Relaxed structures: amorphous La62Nb38 oxide

A learned potential made each cell by melting and quenching, and DFT then relaxed it at 0 K.

A cell of the glass, with its volume free (La21Nb13O64), relaxed in r2SCAN+rVV10:
98
Lattice="11.44 0 0 0 11.44 0 0 0 11.44" pbc="T T T"
La 4.78 3.955 0.167
O 6.141 10.41 0.328
O 2.625 7.499 0.578
O 7.035 3.435 0.82
O 5.864 7.661 0.845
O 0.792 10.622 0.871
O 4.919 1.356 1.112
O 10.767 6.31 1.135
La 2.524 0.792 1.645
O 9.614 3.197 1.634
O 3.617 10.167 1.56
O 9.532 9.013 1.843
La 10.227 11.337 1.912
O 3.051 3.706 1.98
O 8.15 6.497 2.041
O 5.338 5.191 2.098
O 7.941 0.783 2.177
Nb 7.933 2.645 2.194
La 0.365 4.13 2.163
Nb 6.337 6.936 2.495
Nb 10.045 7.322 2.59
O 0.527 1.716 2.724
La 2.444 8.426 2.713
La 5.646 10.863 2.679
Nb 3.652 5.13 3.128
O 1.895 5.875 3.09
O 6.715 8.758 3.207
O 4.286 7.027 3.352
O 0.159 8.008 3.486
O 10.334 5.622 3.682
O 1.541 10.482 3.849
O 3.665 0.868 3.936
O 7.422 3.136 3.916
O 10.319 0.342 4.345
O 6.628 6.299 4.397
O 9.113 8.003 4.423
O 4.07 9.554 4.517
Nb 0.12 1.875 4.611
O 7.001 10.967 4.613
O 10.104 2.993 4.66
O 1.31 3.503 4.72
O 4.041 4.608 4.862
Nb 7.707 9.214 4.975
La 8.451 5.127 5.123
Nb 2.991 10.912 5.073
La 0.614 5.865 5.242
La 11.118 9.676 5.258
La 8.347 1.349 5.543
O 1.406 1.058 5.818
La 3.206 2.621 5.909
La 4.922 6.882 5.851
O 2.558 7.067 5.886
O 8.932 10.114 6.142
O 6.504 8.608 6.225
O 3.935 0.28 6.627
O 0.105 7.866 6.577
O 1.763 9.978 6.599
O 10.396 5.127 6.726
O 8.196 3.595 6.848
O 10.125 1.839 7.157
Nb 2.117 8.163 7.343
O 7.133 0.938 7.493
O 7.951 6.579 7.455
O 5.533 5.469 7.704
O 3.876 8.61 7.69
La 6.041 10.276 7.816
Nb 9.994 3.63 7.933
O 2.76 2.576 8.172
La 10.024 7.225 8.292
La 2.386 0.181 8.468
La 6.575 3.031 8.491
O 0.283 3.132 8.697
O 1.456 7.03 8.653
Nb 6.709 6.459 8.877
La 9.188 0.444 9.019
O 0.044 11.115 9.024
O 8.011 9.898 9.055
O 10.298 5.235 9.341
O 8.836 3.063 9.372
O 5.882 8.051 9.37
O 4.577 11.028 9.637
Nb 1.782 3.169 9.843
O 2.022 9.66 9.905
O 4.947 2.305 10.004
O 6.614 4.914 10.075
O 8.293 6.928 10.109
O 2.907 4.64 10.201
O 7.284 1.106 10.348
O 10.913 8.341 10.356
Nb 0.24 10.026 10.559
O 2.124 1.548 10.725
La 1.107 6.34 10.821
Nb 5.61 0.679 10.883
La 4.168 8.892 10.955
La 8.887 4.847 11.143
O 9.845 10.846 11.122
La 8.023 8.983 11.173
O 0.626 3.975 11.307
